Relaxed structures: GaAs0.6875P0.3125/Hg0.5Zn0.375Mg0.125S on GaAs(110)

Each layer is strained to the substrate's lattice, and an alloy is one quasirandom cell.

Bulk Hg0.5Zn0.375Mg0.125S, strained in its (110) plane (8 Hg, 2 Mg, 16 S and 6 Zn atoms), relaxed in r2SCAN+rVV10:
32
Lattice="7.9917 0 0 0 11.302 0 0 0 8.0362" pbc="T T T"
S 5.919 4.21 0.875
Hg 7.942 5.755 0.947
S 1.998 9.72 0.861
Hg 7.916 11.212 0.94
Hg 4.05 11.254 0.932
S 2.07 4.365 1.014
Mg 4.048 5.734 0.974
S 5.98 9.55 1.006
S 7.982 1.396 2.999
Hg 2.033 8.405 3.047
S 4.009 1.32 3.067
Hg 2.019 2.912 3.093
Hg 5.976 2.971 3.1
S 4.14 6.952 3.089
S 7.865 7.041 3.149
Zn 5.973 8.382 3.065
S 1.997 4.54 5.046
S 5.9 9.678 5.021
Mg 4.046 11.244 5.048
Hg 7.925 11.194 5.041
Zn 4.024 5.736 5.08
Zn 7.961 5.728 5.073
S 5.994 4.409 5.188
S 2.075 9.84 5.161
S 4.155 1.475 6.928
S 0 7.194 6.889
S 7.858 1.535 7.005
Hg 2.021 2.866 7.003
Zn 5.989 2.912 6.996
S 3.991 7.106 6.978
Zn 2.022 8.406 6.979
Zn 5.966 8.391 6.984

A superlattice of the two layers (22 As, 32 Ga, 16 Hg, 4 Mg, 10 P, 32 S and 12 Zn atoms), relaxed in r2SCAN:
128
Lattice="7.9917 0 0 0 11.302 0 0 0 31.7625" pbc="T T T"
Ga 4.055 0.009 0.913
Ga 7.928 0.015 0.948
As 5.988 4.328 0.906
P 5.992 9.938 0.907
As 1.993 9.971 0.879
Ga 4.038 5.781 0.999
Ga 7.94 5.786 0.963
As 1.993 4.468 1.082
As 4.007 1.506 2.856
As 7.979 1.504 2.908
Ga 5.991 2.952 2.91
As 4.009 7.272 2.941
As 7.978 7.272 2.897
Ga 1.996 8.685 2.947
Ga 5.996 8.714 2.936
Ga 1.999 2.921 2.953
Ga 3.996 0.067 4.844
Ga 7.988 5.79 4.841
Ga 0 0.089 4.922
As 1.999 4.372 4.917
As 5.994 4.378 4.885
Ga 4.003 5.818 4.923
P 2 10.038 4.894
P 5.993 10.048 4.903
As 4.003 1.531 6.801
P 7.985 1.523 6.822
Ga 6.042 2.911 6.83
P 4.006 7.245 6.822
As 7.988 7.247 6.795
Ga 2.046 8.613 6.794
Ga 5.952 8.647 6.834
Ga 1.95 2.901 6.862
Ga 7.946 0.119 8.728
Ga 3.999 5.841 8.739
Ga 4.047 0.093 8.761
As 2.001 4.391 8.799
As 5.995 4.389 8.785
Ga 0.001 5.811 8.763
As 2 10.039 8.785
P 5.997 10.031 8.787
As 4.009 1.525 10.731
As 7.984 1.525 10.733
As 7.987 7.255 10.728
Ga 2.007 2.941 10.768
Ga 5.991 2.962 10.775
As 4.006 7.254 10.752
Ga 1.998 8.664 10.813
Ga 6 8.7 10.778
Ga 0.001 0.09 12.725
Ga 4.002 0.061 12.681
As 2.011 4.396 12.738
As 5.987 4.405 12.747
Ga 0.001 5.788 12.666
Ga 4.001 5.855 12.762
P 2.007 10.049 12.751
P 5.993 10.044 12.767
As 4.004 1.532 14.606
P 0.002 1.56 14.576
Ga 6.034 2.877 14.648
As 0.014 7.289 14.553
Ga 5.918 8.549 14.647
Ga 2.094 8.571 14.616
Ga 1.968 2.884 14.66
P 3.998 7.186 14.695
Hg 7.931 0.005 16.455
Hg 4.06 0 16.612
S 2.035 4.128 16.611
S 5.961 4.087 16.622
Hg 7.974 5.769 16.551
S 1.997 9.692 16.641
Mg 4.017 5.57 16.661
S 6.008 9.56 16.782
S 7.989 1.225 18.731
Hg 2.021 8.225 18.743
Hg 2.013 2.744 18.794
S 4.139 6.781 18.779
Zn 5.979 8.222 18.763
S 4.011 1.188 18.881
Hg 5.998 2.786 18.862
S 7.86 6.863 18.879
S 1.999 4.393 20.732
S 5.889 9.506 20.739
Zn 4.028 5.591 20.794
Zn 7.959 5.581 20.81
Hg 7.919 11.019 20.758
Mg 4.033 11.069 20.812
S 5.993 4.265 20.922
S 2.07 9.661 20.87
S 0.001 7.034 22.636
S 4.149 1.311 22.68
S 7.856 1.376 22.724
Hg 2.018 2.717 22.687
Zn 5.982 2.752 22.722
S 3.99 6.948 22.703
Zn 2.021 8.249 22.704
Zn 5.968 8.236 22.713
S 5.906 4.067 24.627
S 1.997 9.575 24.614
Mg 4.029 5.582 24.733
Hg 7.941 5.596 24.735
Hg 4.052 11.106 24.731
Hg 7.919 11.077 24.713
S 2.065 4.202 24.754
S 5.985 9.405 24.763
S 7.985 1.254 26.784
Hg 5.974 2.831 26.838
Hg 2.036 8.236 26.771
Zn 5.971 8.226 26.805
S 4.004 1.177 26.862
Hg 2.023 2.78 26.852
S 4.143 6.791 26.853
S 7.861 6.886 26.941
S 1.997 4.405 28.801
S 5.891 9.528 28.751
Hg 7.925 11.037 28.81
Mg 4.022 11.076 28.815
S 5.991 4.256 28.937
Zn 4.025 5.592 28.862
Zn 7.958 5.588 28.873
S 2.063 9.658 28.89
S 4.132 1.311 30.722
S 7.966 7.056 30.75
S 7.866 1.37 30.806
Zn 5.98 2.797 30.786
S 4 7.034 30.77
Zn 1.991 8.364 30.818
Zn 5.976 8.435 30.834
Hg 2.029 2.855 30.907
